Relaxed structures from a DFT study of these cases:
- an O vacancy with added NH near the interface of HfO2/SiO2 on Si0.75Ge0.25(001) strained to Si
- an O vacancy near the interface of HfO2/SiO2 on Si0.75Ge0.25(001) strained to Si

They can include metastable forms and reference structures, such as a clean host or a free molecule. Learned potentials proposed many of the starting structures, and made any amorphous part.

A periodic cell (Ge22H5Hf33NO129Si100), relaxed in r2SCAN:
290
Lattice="10.8885 0 0 0 10.8885 0 1.0626 -0.3853 38.1647" pbc="T T T"
O 2.849 2.77 0.079
O 8.318 8.141 0.128
Si 4.054 3.868 0.225
Si 9.483 9.277 0.203
Si 1.6 1.755 0.329
Si 2.005 7.064 0.295
Si 4.077 9.395 0.283
Si 7.212 6.986 0.404
Si 7.509 1.809 0.488
Si 9.15 3.578 0.487
Ge 2.834 0.063 1.543
Si 0.251 8.144 1.501
Si 8.521 0.058 1.637
Si 5.684 2.781 1.61
Si 3.077 5.512 1.64
Ge 5.596 8.186 1.633
Ge 8.31 5.396 1.736
Ge 0.074 2.76 1.766
Si 4.301 1.381 2.939
Ge 1.565 4.217 2.998
Si 9.816 6.796 2.964
Si 1.527 9.527 2.972
Ge 7.028 9.62 2.971
Si 6.922 4.097 3.136
Si 4.342 6.811 3.112
Si 9.773 1.299 3.176
Si 5.621 0.048 4.375
Ge 2.939 2.742 4.359
Si 8.352 2.719 4.429
Si 0.209 5.513 4.436
Si 2.919 8.205 4.371
Ge 8.411 8.166 4.35
Si 0.265 -0.04 4.471
Si 5.657 5.478 4.516
Si 1.596 1.372 5.804
Si 6.983 1.373 5.756
Si 4.265 4.11 5.789
Si 9.742 4.101 5.78
Si 7.048 6.837 5.824
Si 1.574 6.858 5.758
Si 9.75 9.525 5.779
Si 4.293 9.553 5.769
Ge 8.364 0.009 7.14
Ge 5.619 2.721 7.149
Si 2.974 0.047 7.167
Si 0.217 2.737 7.16
Ge 2.913 5.487 7.165
Si 8.417 5.479 7.17
Si 5.664 8.2 7.167
Ge 11.079 8.153 7.175
Si 9.745 1.376 8.53
Ge 7.007 4.127 8.54
Si 4.323 6.826 8.549
Ge 1.581 9.572 8.546
Si 4.3 1.373 8.591
Si 1.55 4.108 8.551
Si 9.731 6.802 8.601
Si 7.016 9.541 8.564
Si 5.697 0.03 9.94
Si 11.047 0.007 9.914
Si 2.953 2.795 9.905
Si 5.638 5.472 9.945
Si 8.37 8.189 9.944
Ge 8.365 2.707 9.95
Si 11.1 5.449 9.953
Ge 2.971 8.181 9.965
Si 1.562 1.397 11.143
Si 9.711 4.112 11.294
Si 1.563 6.808 11.33
Si 6.993 6.834 11.286
Si 4.385 9.562 11.304
Si 7.008 1.351 11.397
Si 4.314 4.116 11.358
Si 9.705 9.549 11.354
Ge 2.967 0.108 12.522
Ge 11.063 2.656 12.561
Si 2.98 5.535 12.702
Ge 8.336 5.479 12.694
Si 11.097 8.18 12.689
Si 8.345 -0.016 12.794
Si 5.667 2.737 12.766
Ge 5.7 8.185 12.764
Ge 1.572 4.074 13.893
Si 1.655 9.587 13.885
Si 4.301 1.333 14.09
Si 9.773 1.312 14.083
Si 9.74 6.845 14.087
Si 6.988 4.114 14.165
Si 4.247 6.895 14.19
Ge 7.069 9.525 14.354
Si 2.646 2.502 15.243
Si 10.922 5.208 15.241
Si 0.556 0.162 15.316
Si 8.71 2.972 15.327
Si 3.28 8.76 15.353
Si 5.076 10.409 15.4
Si 5.823 5.736 15.482
O 1.576 1.369 15.744
Si 8.29 7.85 15.66
O 9.827 4.093 15.811
N 7.044 6.766 16.136
H 0.801 5.822 16.346
O 3.048 3.296 16.6
O 8.151 2.206 16.66
O 11.223 10.231 16.729
H 5.306 -0.055 16.813
O 2.51 8.636 16.832
O 5.043 5.321 16.866
H 6.852 6.908 17.124
O 8.99 8.159 17.132
Si 1.317 9.347 17.694
Si 2.56 3.368 18.138
O 6.426 3.5 18.088
Si 7.837 2.706 18.166
O 1.035 3.96 18.235
O 10.024 5.922 18.157
Si 5.267 4.607 18.289
Si 9.83 7.518 18.371
O 11.281 8.229 18.415
O 9.19 3.485 18.655
O 2.658 1.889 18.754
O 3.784 4.203 18.835
Si 10.476 4.494 18.805
O 2.003 10.245 18.852
O 7.472 1.469 19.115
O 5.93 5.567 19.425
Si 2.061 0.738 19.696
O 9.023 7.753 19.79
O 11.434 1.23 20.045
O 6.648 10.061 20.144
Si 7.52 0.534 20.417
O 10.708 4.737 20.377
O 9.109 0.23 20.632
Si 6.375 5.188 20.946
O 2.919 0.569 21.049
Si 10.378 1.013 21.223
O 7.818 4.531 21.225
Si 9.195 7.991 21.389
Hf 5.985 8.797 21.482
O 5.271 4.158 21.581
O 6.373 6.66 21.649
O 7.049 1.214 21.797
O 3.239 5.755 21.822
O 10.36 8.952 21.765
Hf 9.704 4.454 21.985
O 4.132 8.228 22.038
O 10.024 2.408 22.052
O 9.314 6.574 22.232
O 7.849 8.565 22.213
O 2.844 3.137 22.327
Si 3.879 4.362 22.346
O 1.536 7.689 22.322
O 11.042 0.277 22.507
Si 3.002 7.181 22.532
O 5.376 10.278 22.74
Hf 3.142 1.029 22.956
O 11.281 4.804 23.301
Hf 0.686 9.231 23.298
Hf 7.574 6.631 23.483
O 2.578 9.949 23.459
Hf 6.569 0.849 23.692
O 4.896 1.959 23.747
O 1.584 1.81 23.898
O 3.834 4.599 24.004
O 6.461 5.005 23.971
Hf 10.428 1.537 24.12
O 8.85 4.858 24.103
O 8.4 1.978 24.158
O 3.34 7.204 24.207
O 5.872 7.613 24.186
Hf 1.84 3.825 24.33
Hf 4.429 9.191 24.291
O 11.45 7.823 24.829
Hf 10.422 6.025 24.889
O 8.72 7.443 24.94
O 10.628 10.6 24.898
O 6.215 10.143 25.05
Hf 5.032 5.92 25.138
O 3.711 0.333 25.22
Hf 7.494 3.603 25.167
O 10.991 3.071 25.418
O 1.373 5.475 25.621
O 6.575 1.667 25.704
Hf 4.536 2.195 25.885
O 2.711 3.007 26.057
O 5.581 4.009 26.084
Hf 2.149 7.31 26.171
O 3.71 8.766 26.193
O 6.691 6.268 26.477
O 3.753 6.016 26.664
O 8.597 9.761 26.679
O 9.781 5.988 26.763
Hf 6.814 -0.251 26.915
Hf 8.292 7.579 26.937
O 1.45 0.769 27.009
O 1.276 9.114 27.029
Hf 10.515 10.413 26.951
O 7.989 3.751 27.06
Hf 3.014 10.468 27.066
O 9.918 1.446 27.191
Hf 0.933 2.709 27.315
O 4.687 0.882 27.512
O 6.488 8.81 27.714
Hf 6.503 4.909 28.045
O 1.938 6.894 28.229
O 9.968 7.937 28.175
O 7.261 1.126 28.347
O 10.384 3.908 28.358
Hf 8.87 2.49 28.534
O 2.235 3.782 28.477
O 4.899 3.658 28.604
Hf 3.373 5.463 28.65
O 8.016 6.167 28.702
Hf 9.948 5.848 28.907
O 5.218 6.38 29.003
O 2.765 9.713 29.027
O 10.612 10.326 29.034
Hf 0.827 8.504 29.137
Hf 5.593 1.872 29.361
O 0.917 1.86 29.505
Hf 5.761 8.319 29.546
O 7.292 3.464 29.558
O 5.406 10.477 29.817
O 3.723 1.499 30.052
O 11.061 6.929 30.271
O 9.27 1.874 30.429
Hf 2.351 2.96 30.358
O 2.901 5.103 30.537
O 7.377 8.195 30.524
Hf 10.893 0.483 30.743
Hf 3.604 10.355 30.678
O 9.531 4.66 30.891
O 4.398 8.461 31.045
O 0.91 9.354 31.045
O 5.844 2.499 31.393
Hf 7.922 3.237 31.55
O 1.941 0.849 31.757
O 1.047 3.681 31.807
Si 10.568 4.496 32.11
Si 7.704 8.397 32.093
O 3.494 3.371 32.228
O 7.067 4.923 32.226
Hf 11.157 7.861 32.3
O 9.873 0.088 32.434
O 2.385 7.204 32.415
O 9.164 7.836 32.361
O 7.455 9.945 32.464
Hf 2.505 5.176 32.615
Si 4.826 2.593 32.669
O 7.797 1.699 32.783
O 11.226 5.805 32.778
O 6.492 7.584 32.909
O 3.205 9.829 32.855
O 4.256 1.107 33.037
Si 8.399 0.239 33.076
Si 2.742 0.467 33.145
O 4.716 5.935 33.094
Hf 4.046 7.942 33.116
O 9.746 3.578 33.208
Si 6.366 5.93 33.242
O 5.435 3.312 34.002
O 11.191 8.714 34.09
O 1.919 0.773 34.463
O 2.431 5.181 34.576
O 8.253 0.054 34.7
O 7.178 5.831 34.655
Si 9.969 3.425 34.87
O 3.407 7.595 34.972
O 11.498 2.877 35.206
O 8.778 2.497 35.41
O 9.63 4.905 35.411
O 9.252 7.462 35.394
O 3.48 2.537 35.478
Si 5.107 2.791 35.53
Si 10.751 8.129 35.521
Si 1.948 1.956 35.583
Si 8.482 6.052 35.612
Si 2.431 6.432 35.599
Si 7.796 1.229 35.71
O 6.184 1.556 35.663
O 11.812 6.963 35.879
O 5.444 3.786 36.78
O 10.814 9.204 36.769
O 1.854 1.268 37.046
O 2.843 5.86 37.067
O 7.871 5.976 37.115
O 8.121 0.765 37.214
H 5.794 9.582 37.241
H 10.711 3.631 37.335
O 4.026 7.911 37.969

A periodic cell (Ge22H5Hf33NO129Si100, charge -1, net moment 1 μB), relaxed in r2SCAN:
290
Lattice="10.8885 0 0 0 10.8885 0 1.0626 -0.3853 38.1647" pbc="T T T"
O 2.845 2.767 0.07
O 8.316 8.134 0.12
Si 4.05 3.866 0.236
Si 9.478 9.273 0.216
Si 1.599 1.751 0.34
Si 2.002 7.063 0.309
Si 4.075 9.39 0.298
Si 7.209 6.983 0.417
Si 7.504 1.805 0.506
Si 9.143 3.569 0.504
Si 0.247 8.141 1.512
Ge 2.83 0.058 1.554
Si 8.517 0.053 1.647
Si 5.677 2.778 1.619
Si 3.073 5.509 1.649
Ge 5.593 8.182 1.646
Ge 8.305 5.391 1.747
Ge 0.072 2.755 1.777
Si 4.299 1.377 2.95
Ge 1.562 4.213 3.012
Si 9.813 6.79 2.974
Si 1.523 9.523 2.983
Ge 7.026 9.616 2.987
Si 6.915 4.092 3.148
Si 4.339 6.805 3.124
Si 9.772 1.291 3.187
Si 5.616 0.045 4.382
Ge 2.938 2.734 4.369
Si 8.35 2.712 4.429
Si 0.205 5.51 4.444
Si 2.917 8.2 4.376
Ge 8.41 8.157 4.361
Si 5.652 5.475 4.522
Si 0.264 10.842 4.476
Si 1.592 1.365 5.813
Si 6.98 1.37 5.761
Si 4.264 4.105 5.796
Si 9.737 4.096 5.785
Si 7.043 6.829 5.834
Si 1.571 6.855 5.764
Si 9.751 9.518 5.786
Si 4.289 9.551 5.776
Ge 8.362 0.004 7.138
Si 2.972 0.044 7.167
Si 0.211 2.731 7.157
Ge 5.616 2.715 7.151
Ge 2.91 5.482 7.165
Si 8.415 5.475 7.169
Ge 11.077 8.147 7.178
Si 5.659 8.194 7.165
Si 9.744 1.368 8.527
Si 1.544 4.103 8.549
Ge 7.005 4.124 8.541
Si 4.322 6.819 8.547
Ge 1.581 9.569 8.55
Si 4.298 1.366 8.593
Si 9.729 6.795 8.601
Si 7.011 9.536 8.562
Si 5.695 0.024 9.933
Si 11.043 0.004 9.907
Ge 8.365 2.698 9.943
Si 2.953 2.791 9.896
Si 11.097 5.443 9.944
Si 5.635 5.469 9.938
Si 8.369 8.185 9.934
Ge 2.973 8.171 9.96
Si 1.559 1.393 11.133
Si 9.711 4.105 11.286
Si 1.56 6.801 11.324
Si 6.99 6.83 11.277
Si 9.702 9.547 11.346
Si 4.388 9.553 11.3
Si 7.006 1.343 11.39
Si 4.313 4.112 11.351
Ge 2.966 0.103 12.506
Ge 11.061 2.649 12.549
Si 2.979 5.53 12.69
Ge 8.336 5.474 12.676
Si 11.094 8.176 12.676
Si 8.345 -0.02 12.781
Si 5.663 2.731 12.752
Ge 5.7 8.176 12.756
Ge 1.572 4.066 13.882
Si 1.654 9.583 13.873
Si 4.298 1.326 14.076
Si 9.772 1.306 14.072
Si 6.988 4.109 14.148
Si 9.739 6.836 14.073
Si 4.244 6.887 14.182
Ge 7.071 9.519 14.343
Si 2.645 2.493 15.229
Si 10.919 5.201 15.224
Si 0.556 0.158 15.302
Si 8.711 2.97 15.31
Si 3.28 8.756 15.336
Si 5.074 10.402 15.382
Si 5.826 5.728 15.465
Si 8.291 7.842 15.644
O 1.572 1.366 15.741
O 9.826 4.087 15.809
N 7.043 6.76 16.125
H 0.794 5.816 16.332
O 3.05 3.284 16.593
O 8.146 2.209 16.651
O 11.223 10.231 16.723
H 5.302 -0.063 16.796
O 2.512 8.634 16.824
O 5.054 5.306 16.858
H 6.83 6.926 17.104
O 8.987 8.149 17.126
Si 1.318 9.345 17.68
Si 2.562 3.36 18.127
O 6.423 3.484 18.108
Si 7.839 2.697 18.156
O 1.037 3.952 18.235
O 10.028 5.917 18.161
Si 5.267 4.599 18.282
Si 9.832 7.515 18.36
O 11.281 8.228 18.409
O 9.189 3.478 18.653
O 2.661 1.887 18.758
O 3.782 4.199 18.828
Si 10.477 4.487 18.798
O 2.001 10.239 18.849
O 7.489 1.453 19.105
O 5.926 5.561 19.424
Si 2.063 0.731 19.692
O 9.028 7.75 19.787
O 11.437 1.224 20.047
O 6.652 10.052 20.141
Si 7.526 0.524 20.41
O 10.706 4.724 20.374
O 9.113 0.217 20.635
Si 6.372 5.179 20.942
O 2.919 0.564 21.049
Si 10.381 1.005 21.222
O 7.815 4.523 21.227
Si 9.195 7.982 21.385
Hf 5.985 8.788 21.477
O 5.269 4.151 21.582
O 6.37 6.65 21.65
O 7.054 1.206 21.79
O 3.237 5.747 21.829
O 10.357 8.943 21.772
Hf 9.704 4.447 21.981
O 4.131 8.22 22.033
O 10.024 2.399 22.052
O 9.313 6.565 22.23
O 7.848 8.554 22.208
O 2.842 3.131 22.33
Si 3.879 4.355 22.35
O 1.535 7.682 22.325
O 11.043 0.269 22.509
Si 3.002 7.175 22.534
O 5.386 10.265 22.736
Hf 3.143 1.024 22.957
O 11.278 4.795 23.303
Hf 0.686 9.225 23.3
Hf 7.572 6.623 23.48
O 2.579 9.942 23.456
Hf 6.577 0.841 23.687
O 4.904 1.952 23.736
O 1.581 1.804 23.901
O 3.835 4.588 24.01
O 6.457 4.999 23.976
Hf 10.427 1.531 24.121
O 8.847 4.854 24.105
O 8.4 1.975 24.157
O 3.34 7.199 24.209
O 5.871 7.607 24.186
Hf 1.838 3.817 24.333
Hf 4.429 9.189 24.292
O 11.448 7.819 24.831
Hf 10.419 6.02 24.889
O 8.716 7.439 24.938
O 10.629 10.595 24.902
Hf 5.03 5.917 25.142
O 6.211 10.139 25.052
O 3.709 0.328 25.215
Hf 7.489 3.596 25.168
O 10.988 3.065 25.421
O 1.37 5.473 25.621
O 6.573 1.665 25.7
Hf 4.527 2.191 25.868
O 2.702 3.007 26.066
O 5.578 4.007 26.093
Hf 2.146 7.307 26.175
O 3.708 8.76 26.194
O 6.687 6.27 26.479
O 3.749 6.013 26.668
O 8.592 9.763 26.68
O 9.781 5.989 26.764
Hf 6.799 -0.25 26.917
Hf 8.289 7.582 26.936
O 1.448 0.767 27.015
O 1.273 9.113 27.032
Hf 10.51 10.409 26.955
O 7.987 3.751 27.06
Hf 3.016 10.467 27.065
O 9.916 1.444 27.196
Hf 0.931 2.706 27.318
O 4.695 0.883 27.51
O 6.492 8.805 27.718
Hf 6.5 4.91 28.046
O 1.934 6.893 28.232
O 9.967 7.941 28.174
O 7.261 1.128 28.349
O 10.38 3.909 28.359
Hf 8.867 2.49 28.535
O 2.229 3.785 28.482
O 4.891 3.678 28.625
Hf 3.375 5.461 28.656
O 8.015 6.168 28.702
Hf 9.947 5.85 28.906
O 5.217 6.386 29.006
O 2.761 9.713 29.031
O 10.609 10.326 29.038
Hf 0.825 8.504 29.14
Hf 5.588 1.877 29.354
O 0.914 1.861 29.509
Hf 5.76 8.322 29.548
O 7.29 3.466 29.558
O 5.405 10.479 29.817
O 3.719 1.501 30.047
O 11.056 6.931 30.272
O 9.268 1.874 30.43
Hf 2.348 2.962 30.361
O 2.894 5.107 30.542
O 7.375 8.196 30.529
Hf 10.89 0.483 30.746
Hf 3.603 10.357 30.68
O 9.529 4.659 30.894
O 4.397 8.464 31.048
O 0.906 9.353 31.05
O 5.84 2.501 31.392
Hf 7.918 3.237 31.552
O 1.94 0.849 31.758
O 1.044 3.679 31.812
Si 10.565 4.494 32.115
Si 7.702 8.396 32.099
O 3.493 3.372 32.229
O 7.064 4.924 32.228
Hf 11.155 7.862 32.308
O 9.87 0.09 32.437
O 2.383 7.204 32.418
O 9.162 7.834 32.362
O 7.454 9.944 32.468
Hf 2.502 5.175 32.622
Si 4.825 2.594 32.672
O 7.793 1.697 32.781
O 11.224 5.804 32.779
O 6.49 7.584 32.914
O 3.202 9.829 32.857
O 4.255 1.106 33.031
Si 8.396 0.24 33.083
Si 2.74 0.468 33.148
O 4.715 5.935 33.096
Hf 4.043 7.942 33.122
O 9.743 3.578 33.212
Si 6.365 5.929 33.248
O 5.433 3.311 34.004
O 11.183 8.717 34.094
O 1.916 0.774 34.464
O 2.433 5.184 34.58
O 8.25 0.057 34.704
O 7.176 5.829 34.659
Si 9.967 3.425 34.879
O 3.405 7.595 34.974
O 11.497 2.876 35.205
O 8.774 2.496 35.408
O 9.627 4.906 35.413
O 9.247 7.46 35.393
O 3.477 2.537 35.472
Si 5.105 2.791 35.537
Si 10.745 8.13 35.529
Si 1.946 1.954 35.591
Si 8.478 6.052 35.623
Si 2.429 6.433 35.608
Si 7.794 1.229 35.722
O 6.181 1.554 35.661
O 11.807 6.96 35.869
O 5.441 3.785 36.785
O 10.812 9.2 36.776
O 1.855 1.264 37.049
O 2.836 5.863 37.074
O 7.866 5.975 37.121
O 8.119 0.766 37.221
H 10.696 3.615 37.344
H 5.791 9.575 37.253
O 4.025 7.907 37.974

A periodic cell (Ge22H5Hf33NO129Si100), relaxed in r2SCAN:
290
Lattice="10.8885 0 0 0 10.8885 0 1.0626 -0.3853 38.1647" pbc="T T T"
O 2.803 2.744 0.081
O 8.266 8.117 0.128
Si 4.013 3.836 0.23
Si 9.439 9.244 0.206
Si 1.555 1.725 0.322
Si 1.953 7.025 0.295
Si 4.019 9.363 0.278
Si 7.165 6.957 0.396
Si 7.462 1.773 0.485
Si 9.097 3.541 0.482
Ge 2.775 0.028 1.537
Si 0.193 8.1 1.503
Si 8.465 0.02 1.636
Si 5.631 2.737 1.608
Si 3.023 5.475 1.642
Ge 5.537 8.149 1.621
Ge 8.252 5.357 1.725
Ge 10.907 2.721 1.758
Si 4.237 1.343 2.934
Ge 1.501 4.18 2.993
Si 9.747 6.753 2.959
Si 1.467 9.491 2.966
Ge 6.963 9.583 2.964
Si 6.866 4.059 3.129
Si 4.285 6.78 3.108
Si 9.715 1.264 3.172
Ge 8.333 8.118 4.341
Si 5.548 0.005 4.368
Ge 2.869 2.699 4.351
Si 8.289 2.679 4.423
Si 0.137 5.469 4.43
Si 2.853 8.166 4.367
Si 5.596 5.438 4.506
Si 0.198 10.806 4.465
Si 6.911 1.331 5.742
Si 1.499 6.818 5.746
Si 1.523 1.333 5.802
Si 4.197 4.07 5.767
Si 9.669 4.06 5.78
Si 6.968 6.798 5.83
Si 4.217 9.517 5.769
Si 9.678 9.471 5.758
Ge 8.276 -0.062 7.108
Ge 5.545 2.685 7.129
Ge 2.834 5.434 7.139
Si 2.894 0.007 7.168
Si 11.024 2.688 7.161
Si 8.348 5.445 7.169
Ge 11.007 8.113 7.167
Si 5.562 8.151 7.175
Si 9.65 1.295 8.492
Si 1.484 4.065 8.54
Ge 6.916 4.103 8.523
Si 4.228 1.342 8.574
Si 4.188 6.785 8.552
Si 9.669 6.763 8.602
Ge 1.494 9.534 8.552
Si 6.934 9.483 8.554
Si 5.608 -0.02 9.911
Si 10.938 -0.049 9.914
Ge 8.267 2.632 9.88
Si 2.877 2.749 9.9
Si 5.526 5.446 9.922
Si 11.06 5.418 9.949
Si 8.288 8.133 9.941
Ge 2.827 8.122 10.006
Si 1.475 1.338 11.116
Si 9.673 3.999 11.172
Si 6.889 6.783 11.267
Si 4.3 9.51 11.274
Si 6.907 1.315 11.355
Si 4.212 4.106 11.351
Si 9.601 9.488 11.376
Si 1.409 6.784 11.452
Ge 2.82 -0.011 12.486
Ge 11.019 2.636 12.531
Ge 8.217 5.259 12.502
Si 5.539 2.67 12.716
Si 8.274 -0.002 12.759
Si 2.954 5.554 12.759
Ge 5.667 8.214 12.757
Si 10.796 8.071 12.863
Ge 1.45 4.127 13.877
Si 1.543 9.467 13.912
Si 4.114 1.314 13.992
Si 9.761 1.253 14.037
Si 6.981 3.925 14.077
Si 9.214 6.56 14.161
Si 4.336 6.886 14.236
Ge 6.968 9.651 14.359
Si 2.527 2.521 15.19
Si 10.739 5.199 15.229
Si 0.526 0.133 15.308
Si 8.71 2.849 15.325
Si 6.23 5.809 15.252
N 7.76 6.742 15.251
Si 3.243 8.731 15.367
Si 4.934 10.487 15.357
O 1.49 1.386 15.75
O 9.802 3.973 15.844
Si 7.704 8.186 16.2
H 0.631 5.895 16.274
O 3.084 3.305 16.496
O 8.2 2.103 16.689
O 11.18 10.244 16.737
H 5.178 0.047 16.76
O 5.688 5.649 16.805
O 2.486 8.66 16.86
H 6.484 8.221 17.046
O 8.982 8.203 17.228
Si 1.318 9.428 17.713
O 6.584 3.575 18.035
Si 2.71 3.515 18.053
Si 7.955 2.725 18.166
O 1.18 4.107 18.205
Si 5.538 4.793 18.167
O 10.097 5.984 18.208
Si 9.863 7.573 18.444
O 3.98 4.441 18.523
O 11.288 8.341 18.497
O 9.333 3.496 18.607
O 2.824 2.098 18.813
Si 10.591 4.543 18.8
O 2.048 10.425 18.764
O 7.539 1.558 19.18
O 6.097 5.638 19.432
Si 2.173 0.889 19.66
O 9.057 7.769 19.864
O 0.664 1.385 20.041
O 6.779 10.087 20.153
Si 7.643 0.563 20.433
O 10.795 4.735 20.383
O 9.247 0.287 20.585
O 3.023 0.624 21.005
Si 6.459 5.215 20.955
Si 10.499 1.078 21.204
O 7.894 4.546 21.249
O 5.323 4.194 21.548
Si 9.241 8.017 21.454
Hf 6.063 8.82 21.471
O 6.445 6.677 21.681
O 7.189 1.2 21.837
O 3.287 5.779 21.813
O 10.386 9.002 21.822
Hf 9.78 4.485 21.993
O 4.212 8.241 22.034
O 10.096 2.438 22.072
O 2.907 3.161 22.307
Si 3.938 4.389 22.331
O 9.384 6.597 22.283
O 1.605 7.737 22.294
O 7.894 8.584 22.269
O 11.179 0.323 22.471
Si 3.063 7.209 22.521
O 5.455 10.287 22.736
Hf 3.205 1.058 22.926
O 11.347 4.833 23.31
Hf 0.765 9.266 23.3
O 2.664 9.98 23.438
Hf 7.621 6.639 23.515
Hf 6.639 0.851 23.708
O 4.957 1.96 23.738
O 1.664 1.84 23.905
O 3.893 4.615 23.992
O 6.514 5.005 23.978
Hf 10.5 1.562 24.105
O 8.909 4.869 24.123
O 8.47 1.989 24.184
O 3.389 7.224 24.198
O 5.922 7.616 24.218
Hf 1.905 3.849 24.337
Hf 4.492 9.207 24.291
O 11.516 7.843 24.818
Hf 10.474 6.049 24.894
O 10.69 10.62 24.877
O 8.775 7.46 24.961
Hf 5.081 5.924 25.145
O 6.274 10.147 25.055
O 3.772 0.34 25.233
Hf 7.553 3.61 25.176
O 11.049 3.083 25.413
O 1.423 5.491 25.631
O 6.627 1.673 25.711
Hf 4.585 2.198 25.883
O 2.769 3.029 26.062
O 5.632 4.013 26.09
Hf 2.201 7.326 26.172
O 3.759 8.779 26.193
O 6.744 6.269 26.481
O 3.8 6.026 26.666
O 8.652 9.772 26.684
O 9.835 5.997 26.77
Hf 6.869 -0.246 26.922
Hf 10.568 10.432 26.94
O 1.501 0.782 27.001
Hf 8.338 7.585 26.951
O 1.319 9.125 27.029
O 8.036 3.757 27.072
Hf 3.064 10.478 27.071
O 9.965 1.46 27.189
Hf 0.975 2.72 27.311
O 4.732 0.897 27.521
O 6.537 8.816 27.719
Hf 6.544 4.912 28.048
O 1.986 6.909 28.231
O 10.005 7.938 28.192
O 7.306 1.129 28.356
O 10.427 3.912 28.362
Hf 8.915 2.494 28.54
O 2.272 3.787 28.477
O 4.936 3.668 28.608
Hf 3.412 5.466 28.65
O 8.057 6.166 28.707
Hf 9.988 5.849 28.913
O 5.255 6.385 29.003
O 2.801 9.723 29.033
O 10.653 10.334 29.02
Hf 0.863 8.508 29.138
Hf 5.628 1.88 29.359
O 0.946 1.862 29.5
Hf 5.786 8.324 29.544
O 7.325 3.459 29.561
O 5.442 10.482 29.82
O 3.756 1.506 30.051
O 11.104 6.926 30.275
O 9.305 1.877 30.435
Hf 2.377 2.961 30.354
O 2.931 5.106 30.535
O 7.399 8.182 30.521
Hf 10.92 0.482 30.739
Hf 3.643 10.363 30.682
O 9.551 4.663 30.889
O 4.427 8.466 31.05
O 0.922 9.354 31.046
O 5.865 2.502 31.396
Hf 7.945 3.234 31.552
O 1.964 0.848 31.748
O 1.066 3.683 31.802
Si 10.586 4.495 32.109
Si 7.72 8.386 32.091
O 3.508 3.368 32.225
O 7.078 4.919 32.216
Hf 11.171 7.86 32.299
O 9.893 0.079 32.427
O 2.398 7.206 32.414
O 9.179 7.822 32.358
O 7.473 9.936 32.452
Hf 2.522 5.176 32.607
Si 4.841 2.592 32.667
O 7.815 1.689 32.776
O 11.241 5.803 32.781
O 6.506 7.577 32.908
O 3.22 9.826 32.857
O 4.271 1.104 33.031
Si 8.417 0.229 33.066
Si 2.756 0.465 33.14
O 4.724 5.931 33.082
Hf 4.058 7.94 33.119
O 9.755 3.574 33.201
Si 6.373 5.924 33.231
O 5.436 3.311 34.006
O 11.188 8.71 34.093
O 1.917 0.766 34.449
O 2.441 5.165 34.568
O 7.174 5.813 34.647
O 8.26 0.04 34.688
Si 9.967 3.413 34.865
O 3.415 7.576 34.974
O 11.495 2.868 35.2
O 8.775 2.482 35.401
O 9.625 4.89 35.41
O 9.246 7.443 35.391
O 3.474 2.517 35.475
Si 5.101 2.775 35.527
Si 10.745 8.112 35.518
O 6.179 1.541 35.648
Si 1.94 1.943 35.574
Si 8.474 6.034 35.606
Si 2.431 6.414 35.592
Si 7.792 1.213 35.696
O 11.812 6.949 35.867
O 5.423 3.756 36.792
O 10.792 9.175 36.778
O 1.828 1.245 37.031
O 2.818 5.824 37.062
O 7.846 5.951 37.1
O 8.1 0.74 37.2
H 5.732 9.55 37.233
H 10.659 3.584 37.327
O 3.96 7.885 37.975
